Relaxed point defects in SrCaLaBiO6 (Pc)

Each is one defect in a periodic cell, named by the atoms that it adds and removes. Nearby atoms may have rearranged, and its site needn't be the most stable one. Unless it was free, the lattice is the bulk crystal's, which may come from another functional.

One interstitial Sr atom (Bi8Ca8La8O48Sr9, charge +2), loosely relaxed in r2SCAN:
81
Lattice="-11.696 0 0.0186 -5.8469 6.0679 -8.3902 -5.8469 -6.0679 -8.3902" pbc="T T T"
O -13.462 -0.266 -15.407
O -19.373 -0.339 -15.189
Bi -14.464 1.44 -14.755
Ca -11.647 -1.437 -14.691
Bi -20.369 1.415 -14.649
O -16.17 0.285 -14.234
O -10.437 0.426 -14.171
O -13.858 1.212 -12.723
La -17.069 1.692 -12.673
Sr -20.423 -1.317 -12.602
Sr -14.667 -1.292 -12.552
O -19.602 1.097 -12.619
La -11.557 1.875 -12.596
O -18.009 -1.864 -12.468
O -12.243 -1.752 -12.465
O -16.372 0.203 -11.022
O -10.657 0.321 -11.005
O -9.952 -2.665 -10.905
O -9.9 3.431 -10.905
O -15.773 -2.727 -10.823
O -15.608 3.418 -10.713
Bi -17.454 -1.547 -10.461
Bi -11.615 -1.476 -10.451
Ca -14.48 1.448 -10.476
Bi -11.661 4.575 -10.427
Ca -8.744 1.266 -10.343
O -18.569 2.797 -10.106
O -18.61 -3.255 -9.966
O -12.697 2.813 -10.008
O -12.762 -3.163 -9.903
O -7.466 -0.464 -9.931
O -13.316 -0.386 -9.881
O -16.756 -1.273 -8.473
O -10.857 -1.211 -8.484
La -8.571 4.191 -8.523
O -10.871 4.822 -8.495
Sr -17.442 -4.802 -8.414
Sr -11.703 -4.846 -8.375
La -8.611 -1.936 -8.404
La -14.47 -1.841 -8.382
Sr -11.702 1.227 -8.36
Sr -5.855 1.23 -8.376
La -14.478 4.159 -8.405
O -16.802 4.827 -8.449
O -9.293 -4.28 -8.322
O -15.13 1.776 -8.327
O -9.308 1.87 -8.275
O -15.043 -4.212 -8.229
O -7.772 -0.316 -6.808
O -12.902 2.7 -6.757
O -6.954 -3.411 -6.732
O -7.081 2.734 -6.705
O -13.657 -0.34 -6.649
O -12.796 -3.45 -6.434
Ca -5.868 -1.505 -6.379
Ca -11.573 -1.496 -6.33
Bi -8.737 1.501 -6.274
Bi -14.593 1.555 -6.333
Ca -11.603 4.519 -6.308
O -4.812 0.588 -5.973
O -9.758 -2.939 -5.83
O -10.466 0.407 -5.779
O -15.704 3.28 -5.848
O -9.903 3.139 -5.665
O -15.613 -2.862 -5.611
Sr -3.771 -0.652 -4.324
O -8.006 1.257 -4.283
O -14.005 1.362 -4.309
Sr -8.808 -1.233 -4.22
La -11.569 1.818 -4.174
La -5.801 2.038 -4.246
O -11.634 -1.834 -4.118
O -6.245 -1.734 -4.106
Sr -13.778 -2.673 -3.881
O -4.93 0.414 -2.552
O -10.621 0.369 -2.488
Bi -11.489 -1.497 -2.06
Ca -8.656 1.485 -2.072
Ca -2.861 1.487 -2.088
O -1.728 -0.585 -1.951
O -7.54 -0.433 -1.542

One interstitial Sr atom (Bi8Ca8La8O48Sr9, charge +1, atomic moments summing to 0.9 μB), loosely relaxed in r2SCAN:
81
Lattice="-11.696 0 0.0186 -5.8469 6.0679 -8.3902 -5.8469 -6.0679 -8.3902" pbc="T T T"
O -13.485 -0.274 -15.416
O -19.332 -0.437 -15.244
Bi -14.467 1.439 -14.754
Ca -11.669 -1.448 -14.694
Bi -20.385 1.373 -14.69
O -16.167 0.273 -14.239
O -10.558 0.4 -14.121
O -13.848 1.214 -12.727
La -17.108 1.669 -12.692
Sr -20.422 -1.291 -12.626
Sr -14.674 -1.28 -12.561
La -11.533 1.888 -12.617
O -18.014 -1.856 -12.469
O -12.264 -1.768 -12.458
O -19.498 1.071 -12.506
O -16.369 0.206 -11.019
O -10.656 0.331 -10.986
O -15.779 -2.72 -10.863
O -9.948 -2.649 -10.924
O -9.894 3.444 -10.906
O -15.603 3.43 -10.695
Bi -17.449 -1.545 -10.461
Ca -14.478 1.45 -10.485
Bi -11.617 -1.47 -10.45
Ca -8.718 1.264 -10.351
Bi -11.671 4.577 -10.422
O -18.579 2.82 -10.095
O -18.608 -3.253 -9.969
O -12.707 2.822 -9.973
O -12.751 -3.165 -9.904
O -7.448 -0.464 -9.883
O -13.314 -0.384 -9.863
O -16.746 -1.273 -8.473
O -10.845 -1.212 -8.485
La -8.567 4.188 -8.55
O -16.814 4.838 -8.455
O -10.855 4.818 -8.502
Sr -11.722 -4.856 -8.355
Sr -17.442 -4.804 -8.417
La -14.464 -1.864 -8.35
La -8.604 -1.937 -8.385
Sr -11.69 1.216 -8.371
Sr -5.849 1.222 -8.375
La -14.484 4.145 -8.405
O -9.306 -4.279 -8.32
O -15.08 -4.17 -8.318
O -15.12 1.752 -8.324
O -9.305 1.868 -8.277
O -6.967 -3.401 -6.758
O -7.768 -0.313 -6.802
O -12.865 2.645 -6.724
O -7.075 2.722 -6.717
O -13.654 -0.353 -6.611
O -12.73 -3.424 -6.433
Ca -5.855 -1.506 -6.368
Ca -11.554 -1.5 -6.331
Bi -14.588 1.544 -6.327
Bi -8.732 1.503 -6.277
Ca -11.593 4.498 -6.322
O -4.81 0.591 -5.96
O -15.696 3.282 -5.867
O -9.731 -2.923 -5.838
O -10.458 0.411 -5.777
O -9.892 3.137 -5.661
O -3.992 -2.77 -5.608
Sr -3.765 -0.645 -4.284
O -7.992 1.255 -4.292
O -14.018 1.383 -4.295
Sr -8.82 -1.229 -4.21
La -11.583 1.825 -4.185
La -5.795 2.041 -4.237
O -11.633 -1.845 -4.117
O -6.282 -1.705 -4.088
Sr -13.792 -2.7 -3.969
O -10.628 0.37 -2.51
O -4.941 0.43 -2.533
Bi -11.498 -1.496 -2.068
Ca -8.661 1.495 -2.091
Ca -2.869 1.503 -2.081
O -1.732 -0.563 -1.961
O -7.545 -0.423 -1.539

One interstitial Ca atom (Bi8Ca9La8O48Sr8, charge +2), loosely relaxed in r2SCAN:
81
Lattice="-11.696 0 0.0186 -5.8469 6.0679 -8.3902 -5.8469 -6.0679 -8.3902" pbc="T T T"
O -19.413 -0.329 -15.219
O -13.539 -0.274 -15.157
Ca -11.612 -1.484 -14.653
Bi -20.393 1.497 -14.657
O -16.369 0.468 -14.348
O -10.447 0.423 -14.231
O -19.667 1.227 -12.693
O -13.921 1.329 -12.724
La -11.554 1.84 -12.659
Sr -14.614 -1.191 -12.594
Sr -8.77 -1.222 -12.58
La -17.386 1.892 -12.647
O -18.065 -1.835 -12.465
O -12.242 -1.861 -12.445
O -16.427 0.266 -11.121
O -10.59 0.302 -11.1
O -10.02 3.261 -11.03
O -15.865 3.35 -10.918
O -15.734 -2.67 -10.848
O -9.948 -2.669 -10.844
Bi -11.66 4.443 -10.554
Bi -17.425 -1.462 -10.505
Bi -11.606 -1.423 -10.506
Ca -14.592 1.468 -10.491
Ca -8.693 1.509 -10.495
Bi -17.501 4.57 -10.416
O -18.574 -3.181 -9.967
O -13.372 -0.42 -10.015
O -7.448 -0.335 -10.039
O -12.823 2.791 -10.027
O -6.981 2.912 -9.871
O -12.614 -3.182 -9.689
Sr -11.972 -5.425 -8.464
O -16.833 -1.219 -8.485
O -10.787 -1.015 -8.5
O -10.981 4.539 -8.515
Sr -17.494 -4.85 -8.382
La -14.529 -1.833 -8.409
La -8.341 -1.738 -8.439
Sr -5.893 1.282 -8.352
Sr -11.654 1.353 -8.411
La -14.513 4.106 -8.398
La -8.588 4.202 -8.36
O -16.768 4.786 -8.438
O -9.351 -4.279 -8.326
O -15.048 -4.239 -8.279
O -15.178 1.784 -8.263
O -9.24 1.834 -8.245
Ca -11.101 -3.032 -7.897
O -7.081 -3.322 -6.812
O -13.596 -0.292 -6.838
O -7.636 -0.223 -6.809
O -12.924 2.703 -6.734
O -7.027 2.743 -6.661
O -12.827 -3.358 -6.605
Bi -8.716 -4.557 -6.326
Ca -5.753 -1.468 -6.278
Bi -14.56 1.495 -6.255
Bi -8.679 1.538 -6.231
Ca -11.632 4.51 -6.235
Ca -11.752 -1.169 -5.993
O -9.935 -2.781 -5.895
O -15.683 -2.857 -5.791
O -4.573 0.389 -5.731
O -9.84 3.22 -5.696
O -4.008 3.185 -5.713
O -10.382 0.463 -5.64
O -13.785 1.202 -4.289
O -7.932 1.245 -4.258
Sr -8.786 -1.238 -4.174
Sr -3.008 -1.231 -4.166
La -5.653 1.859 -4.192
O -6.404 -1.863 -4.149
La -11.516 1.905 -4.078
O -12.304 -1.829 -3.996
O -4.811 0.215 -2.546
O -10.617 0.301 -2.526
Ca -8.665 1.498 -2.088
Ca -2.854 1.49 -2.094
O -7.568 -0.508 -1.64
O -1.665 -0.369 -1.535

One interstitial Ca atom (Bi8Ca9La8O48Sr8, charge +1, atomic moments summing to 0.9 μB), loosely relaxed in r2SCAN:
81
Lattice="-11.696 0 0.0186 -5.8469 6.0679 -8.3902 -5.8469 -6.0679 -8.3902" pbc="T T T"
O -19.437 -0.303 -15.26
O -13.563 -0.392 -15.161
Ca -11.614 -1.495 -14.663
Bi -20.422 1.502 -14.663
Ca -17.485 -1.513 -14.648
O -16.618 0.612 -14.515
O -10.459 0.405 -14.222
O -19.678 1.229 -12.704
La -17.383 1.896 -12.662
Sr -20.464 -1.211 -12.592
Sr -14.555 -1.209 -12.59
O -13.82 1.248 -12.632
La -11.547 1.806 -12.622
O -18.054 -1.804 -12.485
O -12.23 -1.875 -12.439
O -16.379 0.247 -11.174
O -10.55 0.261 -11.085
O -9.947 -2.715 -10.994
O -10.01 3.251 -11.001
O -15.722 -2.676 -10.876
O -15.853 3.359 -10.884
Bi -11.565 -1.477 -10.49
Bi -17.402 -1.449 -10.518
Ca -14.569 1.45 -10.479
Ca -8.672 1.5 -10.491
Bi -11.664 4.429 -10.549
Bi -17.507 4.563 -10.387
O -18.539 -3.196 -10.035
O -13.321 -0.44 -9.986
O -7.416 -0.331 -10.043
O -12.801 2.774 -9.994
O -6.968 2.903 -9.802
O -12.592 -3.2 -9.665
Sr -11.911 -5.382 -8.523
O -16.799 -1.207 -8.501
O -10.729 -1.08 -8.524
O -10.975 4.561 -8.527
Sr -17.52 -4.846 -8.387
O -9.381 -4.137 -8.411
La -14.487 -1.843 -8.399
La -8.323 -1.787 -8.449
Sr -11.653 1.288 -8.383
La -14.499 4.108 -8.408
La -8.603 4.182 -8.352
O -16.745 4.813 -8.429
O -15.095 -4.229 -8.283
Sr -5.884 1.257 -8.325
O -15.183 1.788 -8.266
O -9.23 1.813 -8.245
Ca -11.112 -3.028 -7.687
O -7.038 -3.265 -6.895
O -13.558 -0.245 -6.901
O -7.658 -0.245 -6.774
O -12.916 2.727 -6.744
O -12.975 -3.214 -6.595
O -6.962 2.664 -6.589
Bi -8.706 -4.569 -6.317
Ca -5.756 -1.484 -6.284
Bi -14.542 1.504 -6.268
Bi -8.682 1.533 -6.23
Ca -11.822 -1.114 -5.856
O -4.032 -2.876 -5.779
O -10.063 -2.676 -5.746
O -4.551 0.381 -5.747
O -10.431 0.522 -5.68
O -15.689 3.188 -5.72
O -9.808 3.266 -5.747
O -13.738 1.154 -4.32
Sr -8.787 -1.23 -4.162
Sr -3.066 -1.244 -4.16
O -7.977 1.257 -4.239
La -5.668 1.861 -4.227
O -6.405 -1.879 -4.143
La -11.5 1.955 -4.078
O -12.4 -1.876 -3.917
O -4.805 0.194 -2.576
O -10.626 0.283 -2.566
Ca -8.676 1.485 -2.07
Ca -2.856 1.486 -2.12
O -7.563 -0.51 -1.653
O -1.661 -0.359 -1.5

One interstitial La atom (Bi8Ca8La9O48Sr8, charge +3), loosely relaxed in r2SCAN:
81
Lattice="-11.696 0 0.0186 -5.8469 6.0679 -8.3902 -5.8469 -6.0679 -8.3902" pbc="T T T"
O -13.495 -0.35 -15.174
O -19.312 -0.258 -15.245
Ca -17.532 -1.498 -14.574
Bi -20.359 1.432 -14.632
Bi -14.505 1.404 -14.636
O -16.327 0.441 -14.283
O -10.358 0.282 -14.179
La -17.449 1.849 -12.653
Sr -14.499 -1.433 -12.554
O -13.742 1.002 -12.624
O -19.759 1.21 -12.624
La -11.309 1.68 -12.603
O -18.159 -1.901 -12.372
O -12.081 -1.886 -12.384
Sr -8.829 -1.28 -12.442
Ca -14.056 3.01 -11.957
O -16.532 0.182 -11.219
O -10.583 0.208 -10.912
O -10.055 3.243 -10.934
O -15.827 -2.746 -10.833
O -15.905 3.142 -10.803
O -9.843 -2.723 -10.681
Bi -11.665 4.495 -10.469
Ca -14.564 -4.603 -10.388
Bi -11.559 -1.597 -10.373
Bi -17.48 -1.538 -10.403
Ca -8.681 1.447 -10.431
Bi -17.494 4.523 -10.409
O -13.362 -0.619 -9.954
O -12.953 2.7 -9.973
O -12.696 -3.337 -9.894
La -14.869 1.002 -9.901
O -6.999 2.89 -9.872
O -6.896 -3.198 -9.766
O -7.467 -0.41 -9.839
O -16.505 -0.97 -8.557
O -11.09 4.655 -8.462
O -16.715 4.81 -8.465
O -10.929 -1.269 -8.378
La -8.657 4.242 -8.376
Sr -11.608 -4.911 -8.299
Sr -5.872 -4.928 -8.304
La -14.381 -2.072 -8.258
La -8.62 -1.908 -8.329
Sr -11.647 1.262 -8.3
O -9.269 1.846 -8.281
La -14.436 4.233 -8.339
O -15.147 -4.336 -8.222
O -9.241 -4.262 -8.21
Sr -6.131 1.234 -8.232
O -15.468 2.005 -7.993
O -13.588 -0.213 -6.928
O -7.739 -0.23 -6.663
O -13.008 2.72 -6.701
O -7.129 2.817 -6.688
O -12.828 -3.403 -6.62
O -6.985 -3.439 -6.58
Ca -5.75 -1.515 -6.27
Bi -8.763 1.617 -6.281
Ca -11.672 -1.456 -6.226
Ca -5.718 4.487 -6.249
Bi -14.607 1.484 -6.118
O -15.651 -2.91 -5.76
O -10.52 0.491 -5.812
O -9.932 3.253 -5.761
O -4.576 0.309 -5.597
O -9.679 -2.886 -5.48
O -4.059 3.092 -5.445
Sr -9.022 -0.7 -4.31
O -8.098 1.507 -4.254
O -13.776 1.138 -4.202
O -6.407 -1.896 -4.093
Sr -2.949 -1.283 -4.101
La -5.701 1.804 -4.061
La -11.561 1.899 -4.121
O -12.193 -1.847 -4.032
O -10.617 0.231 -2.618
O -4.762 0.208 -2.468
Ca -2.803 1.454 -2.03
O -7.689 -0.612 -1.846
O -1.65 -0.418 -1.527

One interstitial Bi atom (Bi9Ca8La8O48Sr8, charge +5), loosely relaxed in r2SCAN:
81
Lattice="-11.696 0 0.0186 -5.8469 6.0679 -8.3902 -5.8469 -6.0679 -8.3902" pbc="T T T"
O -13.497 -0.256 -15.272
O -19.441 -0.329 -15.062
Ca -17.402 -1.525 -14.654
Ca -11.58 -1.498 -14.677
Bi -20.388 1.467 -14.698
Bi -14.566 1.459 -14.684
O -10.644 0.712 -14.549
O -16.289 0.4 -14.193
O -13.8 1.253 -12.756
O -19.811 1.373 -12.72
Sr -20.336 -1.269 -12.554
Sr -14.531 -1.215 -12.598
La -17.384 1.811 -12.607
O -12.128 -1.77 -12.526
La -11.529 1.873 -12.514
O -17.993 -1.997 -12.408
O -10.438 0.21 -11.17
O -16.388 0.329 -11.021
O -15.896 3.192 -11.037
O -9.825 -2.703 -10.851
O -10.061 3.319 -10.932
O -15.601 -2.534 -10.732
Bi -11.505 -1.456 -10.562
Bi -17.505 4.404 -10.558
Bi -17.337 -1.429 -10.541
Ca -14.483 1.548 -10.49
Ca -8.701 1.457 -10.474
Bi -11.677 4.564 -10.336
O -12.688 -3.19 -10.086
O -7.454 -0.529 -10.12
O -13.181 -0.261 -10.144
O -18.648 2.759 -10.026
O -12.815 2.926 -9.678
O -18.193 -3.112 -9.346
Sr -6.01 -5.457 -8.602
La -14.05 -1.687 -8.577
O -11.044 -1.275 -8.511
O -16.801 4.495 -8.536
Sr -11.588 -4.816 -8.441
La -8.717 -1.758 -8.409
O -16.513 -1.029 -8.412
La -8.605 4.099 -8.422
O -10.828 4.861 -8.421
O -9.097 -4.192 -8.293
O -15.41 -4.024 -8.304
Sr -11.702 1.254 -8.298
Sr -17.466 1.375 -8.341
O -15.029 1.766 -8.255
O -9.319 1.808 -8.275
La -14.435 4.137 -8.3
Bi -16.974 -2.827 -7.582
O -7.622 -0.179 -7.085
O -12.994 -3.367 -6.901
O -13.459 -0.259 -6.779
O -7.066 2.784 -6.731
O -6.994 -3.014 -6.504
O -12.784 2.647 -6.533
Ca -11.615 -1.523 -6.294
Bi -8.652 1.495 -6.293
Bi -14.513 1.497 -6.241
O -9.808 -2.876 -5.861
O -4.164 -2.672 -5.844
O -10.324 0.295 -5.792
O -15.613 3.266 -5.78
O -4.556 0.497 -5.718
O -9.822 3.109 -5.613
Ca -6.231 -0.82 -5.522
O -7.715 0.959 -4.413
La -11.548 1.725 -4.339
O -12.214 -1.884 -4.166
O -13.856 1.241 -4.223
Sr -8.995 -1.295 -4.125
Sr -2.923 -1.227 -4.148
La -5.543 2.019 -4.113
O -6.655 -2.023 -3.796
O -10.64 0.196 -2.566
O -4.793 0.246 -2.627
Ca -8.653 1.478 -2.179
Ca -2.869 1.404 -2.083
O -1.707 -0.531 -1.703
O -7.492 -0.303 -1.368

One interstitial Bi atom (Bi9Ca8La8O48Sr8, charge +3), loosely relaxed in r2SCAN:
81
Lattice="-11.696 0 0.0186 -5.8469 6.0679 -8.3902 -5.8469 -6.0679 -8.3902" pbc="T T T"
O -19.386 -0.16 -15.517
O -13.472 -0.207 -15.099
Ca -11.584 -1.446 -14.632
O -16.284 0.557 -14.121
Bi -17.961 -0.88 -14.012
O -10.303 0.381 -14.014
O -19.233 0.762 -12.933
O -13.878 1.292 -12.579
La -11.532 1.895 -12.556
O -12.199 -1.806 -12.47
Sr -14.612 -1.235 -12.537
La -17.203 2.065 -12.451
Sr -9.108 -1.259 -12.38
O -18.445 -1.965 -12.202
O -16.478 0.236 -11.058
O -15.968 -2.72 -10.953
O -9.964 3.331 -11.003
O -10.099 -2.846 -10.851
O -10.639 0.232 -10.86
O -15.727 3.423 -10.814
Ca -8.675 -4.521 -10.468
Bi -11.706 -1.595 -10.459
Ca -14.598 -4.554 -10.43
Ca -14.547 1.465 -10.409
Ca -8.691 1.53 -10.414
Bi -17.531 -1.469 -10.326
O -13.411 -0.439 -9.963
O -18.575 2.915 -9.952
O -12.888 -3.214 -9.919
O -7.503 -0.297 -9.811
O -7.007 -3.083 -9.695
O -12.576 2.938 -9.636
O -10.638 5.105 -8.633
Sr -11.839 0.795 -8.466
La -14.517 4.231 -8.521
Sr -11.588 -4.685 -8.392
O -11.002 -1.464 -8.449
O -16.705 -1.174 -8.409
La -8.321 4.383 -8.397
O -16.84 4.866 -8.445
Sr -5.909 -4.773 -8.323
La -14.463 -1.869 -8.31
La -8.633 -1.824 -8.288
Sr -5.832 1.273 -8.309
O -9.414 1.981 -8.286
O -15.234 -4.19 -8.23
O -9.176 -4.199 -8.199
O -15.094 1.883 -8.237
Ca -11.159 3.269 -7.65
O -13.517 -0.209 -6.812
O -7.093 2.799 -6.753
O -12.904 -3.316 -6.679
O -7.696 -0.21 -6.72
O -6.919 -3.37 -6.53
O -12.997 2.951 -6.547
Bi -14.541 -4.536 -6.285
Bi -8.736 1.576 -6.289
Bi -8.638 -4.487 -6.196
Ca -11.635 -1.468 -6.21
Ca -5.747 -1.463 -6.248
Bi -14.569 1.56 -6.219
O -10.569 0.561 -6.001
O -4.59 0.428 -5.815
O -9.785 -2.758 -5.702
O -4.084 3.181 -5.661
O -9.948 3.31 -5.742
O -3.949 -2.882 -5.644
O -13.794 1.261 -4.277
O -8.116 1.386 -4.291
Sr -2.932 -1.143 -4.179
La -5.732 1.837 -4.228
La -11.514 1.877 -4.192
O -6.38 -1.847 -4.067
Sr -8.71 -1.128 -4.143
O -12.221 -1.781 -4.042
O -4.691 0.297 -2.759
O -10.551 0.268 -2.684
Bi -11.591 -1.427 -2.07
Bi -5.704 -1.427 -2.134
O -7.502 -0.413 -1.725
O -1.583 -0.277 -1.618

One interstitial Bi atom (Bi9Ca8La8O48Sr8, charge +4, atomic moments summing to 0.9 μB), loosely relaxed in r2SCAN:
81
Lattice="-11.696 0 0.0186 -5.8469 6.0679 -8.3902 -5.8469 -6.0679 -8.3902" pbc="T T T"
O -19.253 -0.104 -15.56
O -13.495 -0.218 -15.104
Ca -11.597 -1.443 -14.63
Bi -14.475 1.569 -14.59
O -16.347 0.52 -14.117
Bi -17.967 -0.883 -14.033
O -10.265 0.351 -14.018
O -19.223 0.731 -12.952
O -13.88 1.257 -12.596
La -11.521 1.877 -12.559
O -12.193 -1.815 -12.47
Sr -14.6 -1.258 -12.526
Sr -9.091 -1.29 -12.375
La -17.214 2.059 -12.401
O -18.372 -1.918 -12.23
O -16.449 0.254 -11.015
O -9.956 3.334 -10.98
O -15.945 -2.71 -10.917
O -10.624 0.218 -10.865
O -10.099 -2.861 -10.84
O -15.715 3.431 -10.795
Ca -8.692 -4.546 -10.479
Bi -11.702 -1.605 -10.462
Ca -14.588 -4.557 -10.422
Ca -14.503 1.49 -10.404
Ca -8.695 1.522 -10.406
Bi -17.49 -1.447 -10.301
O -13.4 -0.441 -9.961
O -18.559 2.892 -9.973
O -12.896 -3.208 -9.914
O -7.001 -3.094 -9.813
O -7.486 -0.306 -9.821
O -12.588 2.926 -9.637
O -10.664 5.098 -8.615
Sr -11.817 0.76 -8.485
La -14.528 4.268 -8.525
Sr -5.91 -4.765 -8.354
Sr -11.579 -4.658 -8.405
O -10.981 -1.486 -8.445
O -16.715 -1.194 -8.376
La -8.346 4.378 -8.413
O -16.86 4.868 -8.439
La -14.454 -1.866 -8.312
La -8.615 -1.83 -8.309
Sr -5.812 1.286 -8.294
O -9.426 1.969 -8.288
O -15.218 -4.232 -8.218
O -9.158 -4.212 -8.198
O -15.072 1.918 -8.226
Ca -11.19 3.238 -7.684
O -13.501 -0.17 -6.817
O -7.124 2.804 -6.755
O -12.932 -3.277 -6.692
O -7.731 -0.217 -6.707
O -6.933 -3.362 -6.562
O -13.055 3.127 -6.534
Bi -14.531 -4.527 -6.27
Bi -8.76 1.58 -6.296
Ca -11.629 -1.471 -6.204
Ca -5.757 -1.462 -6.228
Bi -14.57 1.583 -6.213
O -10.597 0.583 -6.001
O -4.583 0.433 -5.819
O -9.815 -2.827 -5.666
O -10.029 3.355 -5.747
O -3.961 -2.897 -5.618
O -4.116 3.17 -5.647
O -13.781 1.298 -4.284
O -8.163 1.417 -4.296
Sr -2.924 -1.14 -4.176
La -5.751 1.829 -4.234
La -11.493 1.871 -4.157
O -6.393 -1.882 -4.058
Sr -8.718 -1.135 -4.142
O -12.206 -1.778 -4.041
O -4.7 0.287 -2.768
O -10.55 0.272 -2.657
Bi -11.591 -1.43 -2.066
Bi -5.709 -1.433 -2.135
O -7.509 -0.419 -1.748
O -1.593 -0.292 -1.63

One interstitial Bi atom (Bi9Ca8La8O48Sr8, charge +2, atomic moments summing to 0.9 μB), loosely relaxed in r2SCAN:
81
Lattice="-11.696 0 0.0186 -5.8469 6.0679 -8.3902 -5.8469 -6.0679 -8.3902" pbc="T T T"
O -19.271 -0.233 -15.549
O -13.503 -0.214 -15.121
Ca -11.617 -1.456 -14.634
Bi -14.498 1.577 -14.584
Bi -17.949 -0.861 -13.951
O -10.435 0.354 -14.002
O -16.248 0.527 -14.039
O -19.085 0.669 -12.818
O -13.864 1.296 -12.58
La -11.515 1.902 -12.597
O -12.215 -1.811 -12.468
Sr -14.619 -1.22 -12.522
Sr -9.118 -1.232 -12.414
La -17.184 2.045 -12.392
O -18.475 -2.016 -12.165
O -15.979 -2.721 -10.984
O -16.452 0.234 -10.985
O -9.946 3.339 -11.002
O -10.085 -2.827 -10.872
O -10.63 0.247 -10.875
O -15.707 3.437 -10.799
Ca -14.603 -4.544 -10.452
Ca -8.685 -4.522 -10.458
Bi -11.693 -1.575 -10.461
Ca -14.498 1.488 -10.401
Ca -8.695 1.515 -10.405
Bi -17.541 -1.488 -10.315
O -12.87 -3.213 -9.964
O -13.395 -0.429 -9.952
O -18.551 2.896 -9.976
O -7.501 -0.303 -9.778
O -7.008 -3.108 -9.67
O -12.572 2.954 -9.611
O -10.597 5.116 -8.661
O -10.972 -1.429 -8.462
La -14.516 4.25 -8.491
O -16.853 4.871 -8.452
Sr -11.644 -4.705 -8.412
O -16.724 -1.199 -8.399
Sr -11.842 0.81 -8.427
La -8.317 4.368 -8.425
Sr -5.889 -4.773 -8.287
O -15.239 -4.189 -8.295
La -14.46 -1.894 -8.305
La -8.627 -1.839 -8.276
Sr -5.809 1.255 -8.327
O -9.443 2.001 -8.289
O -9.229 -4.203 -8.189
O -15.087 1.888 -8.24
Ca -11.164 3.325 -7.623
O -12.892 -3.228 -6.802
O -13.528 -0.214 -6.793
O -7.094 2.781 -6.786
O -7.724 -0.212 -6.72
O -6.959 -3.345 -6.553
O -12.966 2.87 -6.533
Bi -14.551 -4.519 -6.284
Bi -8.743 1.579 -6.295
Ca -11.626 -1.485 -6.214
Ca -5.771 -1.443 -6.246
Bi -14.577 1.554 -6.219
O -10.569 0.556 -6.002
O -4.622 0.456 -5.832
O -9.786 -2.765 -5.685
O -4.034 -2.797 -5.669
O -4.073 3.202 -5.689
O -9.928 3.299 -5.73
O -13.825 1.255 -4.266
O -8.097 1.378 -4.303
Sr -2.937 -1.148 -4.203
La -11.539 1.873 -4.207
La -5.732 1.854 -4.219
O -6.404 -1.837 -4.058
Sr -8.718 -1.121 -4.149
O -12.223 -1.792 -4.045
O -4.694 0.301 -2.774
O -10.545 0.264 -2.714
Bi -11.583 -1.419 -2.08
Bi -5.7 -1.425 -2.139
O -7.493 -0.401 -1.722
O -1.579 -0.278 -1.631

O in place of one Sr atom (Bi8Ca8La8O49Sr7, charge -2), loosely relaxed in r2SCAN:
80
Lattice="-11.696 0 0.0186 -5.8469 6.0679 -8.3902 -5.8469 -6.0679 -8.3902" pbc="T T T"
O -19.379 -0.351 -15.123
O -13.698 -0.419 -15.069
Ca -11.615 -1.355 -14.737
Bi -14.527 1.485 -14.682
Ca -17.438 -1.491 -14.628
Bi -20.374 1.474 -14.601
O -16.286 0.423 -14.151
O -10.322 0.336 -13.977
O -13.783 1.254 -12.676
Sr -14.577 -1.208 -12.604
O -19.645 1.205 -12.609
La -17.366 1.941 -12.61
La -11.491 1.868 -12.562
O -12.176 -1.791 -12.485
Sr -20.445 -1.269 -12.544
O -18.008 -1.849 -12.414
O -16.412 0.353 -11.028
O -15.818 3.327 -10.954
O -9.963 -2.75 -10.929
O -10.6 0.289 -10.921
O -9.994 3.296 -10.887
O -15.696 -2.579 -10.796
Bi -11.606 -1.518 -10.465
Ca -14.521 1.509 -10.484
Bi -17.382 -1.386 -10.449
Ca -8.652 1.461 -10.45
O -18.052 -4.254 -10.165
O -12.767 -3.208 -9.951
O -13.324 -0.39 -9.961
O -7.036 -2.981 -9.919
O -7.475 -0.412 -9.891
O -18.559 2.795 -9.936
O -12.763 2.878 -9.899
O -10.924 -1.28 -8.458
O -16.679 -1.132 -8.456
O -16.731 4.642 -8.488
O -10.895 4.818 -8.462
La -14.443 -1.895 -8.413
Sr -11.688 1.205 -8.366
La -14.438 4.19 -8.356
La -8.589 4.166 -8.4
Sr -11.769 -4.845 -8.338
O -9.35 -4.236 -8.261
La -8.62 -1.864 -8.256
Sr -5.807 1.299 -8.316
O -15.083 1.813 -8.271
O -14.85 -4.237 -8.22
O -9.271 1.816 -8.244
O -13.541 -0.298 -6.79
O -7.642 -0.262 -6.749
O -12.854 2.683 -6.667
O -7.016 2.726 -6.655
O -7.143 -3.241 -6.646
O -12.779 -3.445 -6.521
Ca -11.638 -1.491 -6.256
Ca -5.731 -1.529 -6.301
Bi -14.546 1.494 -6.258
Bi -8.685 1.508 -6.23
O -9.852 -2.855 -5.766
O -10.41 0.376 -5.823
O -4.606 0.425 -5.798
O -15.693 3.221 -5.77
O -3.975 -2.889 -5.697
O -9.847 3.185 -5.694
O -13.87 1.263 -4.267
Sr -8.758 -1.256 -4.205
O -7.977 1.271 -4.241
La -11.54 1.807 -4.168
La -5.661 1.902 -4.19
O -12.242 -1.813 -4.075
O -6.338 -1.826 -4.063
Sr -2.938 -1.23 -4.118
O -10.48 0.103 -2.808
O -4.748 0.275 -2.619
Bi -11.628 -1.495 -2.062
Bi -5.768 -1.491 -2.064
Ca -2.771 1.411 -1.992
Ca -8.808 1.453 -2.022
O -1.863 -0.673 -1.773
O -7.497 -0.396 -1.547
